Relaxed structures from a DFT study of Co(CO)3(NO) adsorbed on bare C54-TiSi2(001)

They can include metastable forms and reference structures, such as a clean host or a free molecule. Learned potentials proposed many of the starting structures, and made any amorphous part.

A slab (3 C, 1 Co, 1 N, 4 O, 64 Si and 32 Ti atoms), relaxed in vdW-DF2 with the first 48 atoms held:
105
Lattice="12.8861 0 0 -1.8106 12.8293 0 0 0 27.729" pbc="T T F"
Si 5.096 0.261 5.135
Ti 2.303 0.802 5.135
Si 12.396 1.342 5.135
Si 9.702 1.865 5.135
Ti 6.909 2.405 5.135
Si 4.116 2.946 5.135
Si 1.421 3.468 5.135
Ti 11.515 4.009 5.135
Si 8.722 4.55 5.135
Si 6.028 5.072 5.135
Ti 3.235 5.613 5.135
Si 0.442 6.154 5.135
Si 10.634 6.676 5.135
Ti 7.841 7.217 5.135
Si 5.048 7.757 5.135
Si 2.354 8.28 5.135
Ti -0.44 8.82 5.135
Si 9.654 9.361 5.135
Si 6.959 9.883 5.135
Ti 4.166 10.424 5.135
Si 1.373 10.964 5.135
Si -1.321 11.486 5.135
Ti 8.773 12.027 5.135
Si 5.979 12.568 5.135
Ti 0 0 7.319
Si 10.093 0.541 7.319
Si 7.399 1.063 7.319
Ti 4.606 1.604 7.319
Si 1.813 2.144 7.319
Si 12.005 2.666 7.319
Ti 9.212 3.207 7.319
Si 6.419 3.749 7.319
Si 3.725 4.27 7.319
Ti 0.931 4.811 7.319
Si 11.025 5.352 7.319
Si 8.331 5.873 7.319
Ti 5.538 6.415 7.319
Si 2.745 6.956 7.319
Si 0.05 7.478 7.319
Ti 10.144 8.019 7.319
Si 7.35 8.559 7.319
Si 4.656 9.081 7.319
Ti 1.864 9.622 7.319
Si -0.929 10.163 7.319
Si 9.262 10.685 7.319
Ti 6.469 11.226 7.319
Si 3.677 11.766 7.319
Si 0.982 12.288 7.319
Si 0.868 1.104 9.434
Ti 8.284 9.617 9.444
Si 3.703 0.511 9.454
Ti 11.085 1.549 9.539
Si 5.582 2.67 9.478
Si -0.034 3.836 9.475
Si 10.103 4.295 9.451
Ti 7.374 4.825 9.487
Si 4.564 5.334 9.515
Si 1.908 5.89 9.533
Si 6.471 7.467 9.452
Ti 3.744 8.025 9.514
Si 0.934 8.495 9.543
Si 11.182 9.093 9.497
Si 5.551 10.256 9.468
Si 2.759 10.643 9.505
Si 10.038 11.734 9.531
Ti 6.398 0.045 9.619
Si 8.226 2.049 9.573
Ti 2.713 3.217 9.584
Ti 11.924 6.396 9.643
Si 9.167 7.061 9.574
Ti 0.014 11.319 9.606
Si 7.512 12.251 9.677
Ti 5.912 8.817 11.509
Si 2.266 0.869 11.569
Ti 0.288 2.498 11.551
Si 10.367 2.904 11.647
Ti 5.47 4.127 11.621
Ti 9.534 5.524 11.583
Si 6.955 6.448 11.645
Ti 2.381 11.997 11.642
Si 4.755 1.705 11.679
Si 7.938 3.309 11.672
Si 2.018 4.723 11.688
Si 4.416 6.457 11.732
Si 3.203 9.57 11.669
Ti 10.571 10.221 11.702
Si 5.077 11.215 11.716
Si 10.85 12.78 11.666
N 11.504 6.308 11.831
Ti 1.85 7.402 11.755
Si 8.595 8.357 11.793
Si 7.854 10.787 11.797
Ti 8.831 0.798 11.885
Si -1.035 7.999 12.316
Si 0.032 11.149 12.282
Si -0.37 4.939 12.353
Si 6.406 0.364 12.809
O 0.472 7.801 12.994
C 10.278 1.928 13.417
Co 11.49 3.386 13.671
O 9.763 0.881 13.827
C -0.046 2.573 14.544
C 10.683 4.575 14.776
O 0.795 2.069 15.162
O 10.176 5.341 15.482

A slab (3 C, 1 Co, 1 N, 4 O, 64 Si and 32 Ti atoms), relaxed in optB88-vdW with the first 48 atoms held:
105
Lattice="12.6778 0 0 -1.7814 12.6219 0 0 0 27.2808" pbc="T T F"
Si 5.014 0.257 5.052
Ti 2.265 0.789 5.052
Si 12.195 1.321 5.052
Si 9.545 1.835 5.052
Ti 6.797 2.366 5.052
Si 4.05 2.899 5.052
Si 1.398 3.412 5.052
Ti 11.329 3.945 5.052
Si 8.581 4.476 5.052
Si 5.93 4.99 5.052
Ti 3.183 5.522 5.052
Si 0.434 6.054 5.052
Si 10.462 6.568 5.052
Ti 7.714 7.1 5.052
Si 4.966 7.632 5.052
Si 2.316 8.146 5.052
Ti -0.433 8.677 5.052
Si 9.498 9.21 5.052
Si 6.847 9.723 5.052
Ti 4.099 10.256 5.052
Si 1.351 10.787 5.052
Si -1.299 11.3 5.052
Ti 8.631 11.833 5.052
Si 5.883 12.365 5.052
Ti 0 0 7.201
Si 9.93 0.532 7.201
Si 7.279 1.046 7.201
Ti 4.532 1.578 7.201
Si 1.783 2.11 7.201
Si 11.811 2.623 7.201
Ti 9.063 3.156 7.201
Si 6.315 3.688 7.201
Si 3.665 4.201 7.201
Ti 0.916 4.733 7.201
Si 10.847 5.265 7.201
Si 8.196 5.779 7.201
Ti 5.448 6.311 7.201
Si 2.701 6.843 7.201
Si 0.049 7.357 7.201
Ti 9.98 7.889 7.201
Si 7.231 8.421 7.201
Si 4.581 8.934 7.201
Ti 1.834 9.466 7.201
Si -0.914 9.999 7.201
Si 9.113 10.512 7.201
Ti 6.364 11.045 7.201
Si 3.617 11.576 7.201
Si 0.966 12.089 7.201
Si 3.581 0.563 9.345
Si 5.446 2.628 9.327
Si 9.961 4.223 9.328
Ti 7.231 4.738 9.347
Si 4.503 5.279 9.344
Si 6.372 7.342 9.337
Si 5.434 10.036 9.34
Si 9.98 11.522 9.349
Ti 6.339 0.011 9.37
Si 0.948 1.016 9.351
Ti 10.91 1.515 9.352
Si 8.132 2.07 9.382
Ti 2.699 3.194 9.406
Si -0.03 3.737 9.422
Si 1.843 5.819 9.394
Si 9.03 6.881 9.415
Ti 3.66 7.925 9.394
Si 10.953 8.887 9.359
Ti 8.151 9.466 9.356
Si 2.753 10.555 9.353
Ti 0.023 11.075 9.368
Si 7.307 12.093 9.385
Ti 11.757 6.281 9.485
Si 0.913 8.432 9.472
Si 11.424 0.068 11.441
Si 5.932 1.479 11.45
Si 10.241 2.798 11.365
Ti 5.054 3.956 11.444
Ti 5.899 8.686 11.423
Si 3.286 1.809 11.471
Ti 0.427 2.343 11.48
Si 7.719 3.37 11.462
Si 2.178 4.651 11.512
Ti 9.43 5.418 11.543
Si 6.817 6.223 11.479
Si 4.327 6.416 11.518
Si 8.662 8.148 11.532
Si 3.146 9.485 11.518
Ti 10.514 10.145 11.469
Si 7.665 10.834 11.495
Si 5.042 11.167 11.493
Ti 2.372 11.946 11.483
N 11.353 6.203 11.577
Ti 1.786 7.297 11.614
Si -0.457 12.517 11.584
Ti 8.655 0.802 11.668
Si 0.429 10.345 11.817
Si -0.295 4.805 11.903
Si -0.972 7.889 11.964
O 0.424 7.618 12.85
C 9.908 1.98 13.139
Co 11.221 3.384 13.293
O 9.142 1.186 13.704
C 10.283 4.728 13.917
O 9.556 5.657 13.995
C -0.158 2.627 14.232
O 0.688 2.159 14.873

A slab (64 Si and 32 Ti atoms), relaxed in vdW-DF2 with the first 48 atoms held:
96
Lattice="12.8861 0 0 -1.8106 12.8293 0 0 0 27.729" pbc="T T F"
Si 5.096 0.261 5.135
Ti 2.303 0.802 5.135
Si 12.396 1.342 5.135
Si 9.702 1.865 5.135
Ti 6.909 2.405 5.135
Si 4.116 2.946 5.135
Si 1.421 3.468 5.135
Ti 11.515 4.009 5.135
Si 8.722 4.55 5.135
Si 6.028 5.072 5.135
Ti 3.235 5.613 5.135
Si 0.442 6.154 5.135
Si 10.634 6.676 5.135
Ti 7.841 7.217 5.135
Si 5.048 7.757 5.135
Si 2.354 8.28 5.135
Ti -0.44 8.82 5.135
Si 9.654 9.361 5.135
Si 6.959 9.883 5.135
Ti 4.166 10.424 5.135
Si 1.373 10.964 5.135
Si -1.321 11.486 5.135
Ti 8.773 12.027 5.135
Si 5.979 12.568 5.135
Ti 0 0 7.319
Si 10.093 0.541 7.319
Si 7.399 1.063 7.319
Ti 4.606 1.604 7.319
Si 1.813 2.144 7.319
Si 12.005 2.666 7.319
Ti 9.212 3.207 7.319
Si 6.419 3.749 7.319
Si 3.725 4.27 7.319
Ti 0.931 4.811 7.319
Si 11.025 5.352 7.319
Si 8.331 5.873 7.319
Ti 5.538 6.415 7.319
Si 2.745 6.956 7.319
Si 0.05 7.478 7.319
Ti 10.144 8.019 7.319
Si 7.35 8.559 7.319
Si 4.656 9.081 7.319
Ti 1.864 9.622 7.319
Si -0.929 10.163 7.319
Si 9.262 10.685 7.319
Ti 6.469 11.226 7.319
Si 3.677 11.766 7.319
Si 0.982 12.288 7.319
Si 0.966 1.05 9.439
Si 8.417 2.073 9.466
Si 5.418 2.721 9.461
Ti 2.737 3.23 9.518
Si -0.159 3.752 9.487
Si 4.527 5.357 9.528
Si 1.921 5.883 9.486
Si 9.197 7.013 9.534
Si 6.525 7.402 9.488
Si 0.943 8.56 9.48
Si 11.099 9.035 9.475
Ti 8.313 9.626 9.526
Si 5.503 10.184 9.494
Si 2.838 10.702 9.526
Ti 0.039 11.219 9.528
Si 7.482 12.233 9.512
Si 3.72 0.589 9.556
Ti 11.08 1.58 9.586
Si 10.166 4.341 9.594
Ti 7.38 4.8 9.59
Ti -0.879 6.395 9.593
Ti 3.704 8.03 9.552
Si 10.048 11.807 9.569
Ti 4.67 12.761 9.553
Si 6.913 2.355 11.339
Ti 0.456 2.337 11.548
Si 0.993 4.783 11.488
Ti 8.868 0.767 11.623
Ti 1.457 7.282 11.645
Ti 5.931 8.708 11.56
Si 0.697 9.74 11.636
Ti 10.782 10.455 11.557
Si 6.387 11.186 11.605
Si -0.429 12.788 11.596
Si 3.298 1.79 11.694
Ti 4.992 4.012 11.661
Ti 9.616 5.756 11.692
Si 4.046 6.465 11.716
Si 11.647 8.039 11.729
Si 8.952 8.322 11.672
Si 3.356 9.655 11.68
Ti 2.229 12.031 11.678
Si 6.522 6.245 11.784
Si 11.789 0.036 12.039
Si 6.414 0.091 12.312
Si 10.902 2.182 12.316
Si 7.573 4.321 12.595
Si -0.791 5.928 12.613

A slab (64 Si and 32 Ti atoms), relaxed in optB88-vdW with the first 48 atoms held:
96
Lattice="12.6778 0 0 -1.7814 12.6219 0 0 0 27.2808" pbc="T T F"
Si 5.014 0.257 5.052
Ti 2.265 0.789 5.052
Si 12.195 1.321 5.052
Si 9.545 1.835 5.052
Ti 6.797 2.366 5.052
Si 4.05 2.899 5.052
Si 1.398 3.412 5.052
Ti 11.329 3.945 5.052
Si 8.581 4.476 5.052
Si 5.93 4.99 5.052
Ti 3.183 5.522 5.052
Si 0.434 6.054 5.052
Si 10.462 6.568 5.052
Ti 7.714 7.1 5.052
Si 4.966 7.632 5.052
Si 2.316 8.146 5.052
Ti -0.433 8.677 5.052
Si 9.498 9.21 5.052
Si 6.847 9.723 5.052
Ti 4.099 10.256 5.052
Si 1.351 10.787 5.052
Si -1.299 11.3 5.052
Ti 8.631 11.833 5.052
Si 5.883 12.365 5.052
Ti 0 0 7.201
Si 9.93 0.532 7.201
Si 7.279 1.046 7.201
Ti 4.532 1.578 7.201
Si 1.783 2.11 7.201
Si 11.811 2.623 7.201
Ti 9.063 3.156 7.201
Si 6.315 3.688 7.201
Si 3.665 4.201 7.201
Ti 0.916 4.733 7.201
Si 10.847 5.265 7.201
Si 8.196 5.779 7.201
Ti 5.448 6.311 7.201
Si 2.701 6.843 7.201
Si 0.049 7.357 7.201
Ti 9.98 7.889 7.201
Si 7.231 8.421 7.201
Si 4.581 8.934 7.201
Ti 1.834 9.466 7.201
Si -0.914 9.999 7.201
Si 9.113 10.512 7.201
Ti 6.364 11.045 7.201
Si 3.617 11.576 7.201
Si 0.966 12.089 7.201
Si 3.584 0.566 9.347
Si 5.472 2.623 9.337
Si 4.509 5.266 9.336
Si 6.396 7.322 9.348
Si 0.896 8.428 9.343
Si 5.449 9.998 9.343
Si 2.749 10.513 9.342
Si 7.303 12.082 9.343
Si 0.914 1.087 9.361
Ti 10.88 1.565 9.395
Si 8.132 2.109 9.366
Ti 2.728 3.172 9.419
Si -0.038 3.709 9.361
Si 10.018 4.181 9.36
Ti 7.252 4.717 9.419
Si 1.847 5.779 9.367
Ti 11.778 6.325 9.395
Si 9.065 6.803 9.36
Ti 3.649 7.895 9.409
Si 10.913 8.899 9.36
Ti 8.19 9.438 9.429
Ti 0.008 11.074 9.43
Si 9.963 11.612 9.36
Ti 4.549 12.615 9.408
Ti 4.989 3.944 11.44
Ti 5.911 8.662 11.435
Ti 10.439 10.255 11.433
Ti 2.287 11.848 11.435
Ti 8.518 0.721 11.485
Si 5.896 1.507 11.487
Si 3.336 1.721 11.51
Ti 0.356 2.422 11.476
Si 8.052 3.311 11.515
Si 1.939 4.577 11.516
Ti 9.627 5.47 11.476
Si 6.643 6.166 11.511
Si 4.084 6.381 11.486
Ti 1.464 7.168 11.485
Si 8.716 7.922 11.512
Si 3.162 9.38 11.503
Si 0.569 9.621 11.473
Si 7.629 10.889 11.474
Si 5.037 11.133 11.504
Si -0.52 12.589 11.512
Si 11.294 0.132 11.601
Si 11.364 7.755 11.601
Si 10.463 2.383 11.894
Si -0.479 5.505 11.891
